Relaxed crystal structures

NaTlS2 (Pna21), relaxed in r2SCAN+rVV10:
{"group": "Pna2_1", "cell": {"a": 7.156, "b": 9.142, "c": 6.783}, "sites": [["Na", "4a", 0.0806, 0.1204, 0], ["Tl", "4a", 0.0701, 0.6266, 0.0109], ["S", "4a", 0.0546, 0.6141, 0.3859], ["S", "4a", 0.0885, 0.1392, 0.4045]]}

TlCu2TaS4 (Ama2), relaxed in r2SCAN+rVV10:
{"group": "Ama2", "cell": {"a": 7.296, "b": 18.053, "c": 5.482}, "sites": [["Tl", "4b", 0.25, 0.1814, 0], ["Cu", "4a", 0, 0, 0.2623], ["Cu", "4b", 0.25, 0.3927, 0.2406], ["Ta", "4b", 0.25, 0.3863, 0.7404], ["S", "4b", 0.25, 0.2871, 0.4836], ["S", "4b", 0.25, 0.4929, 0.5023], ["S", "8c", 0.0041, 0.1079, 0.4867]]}
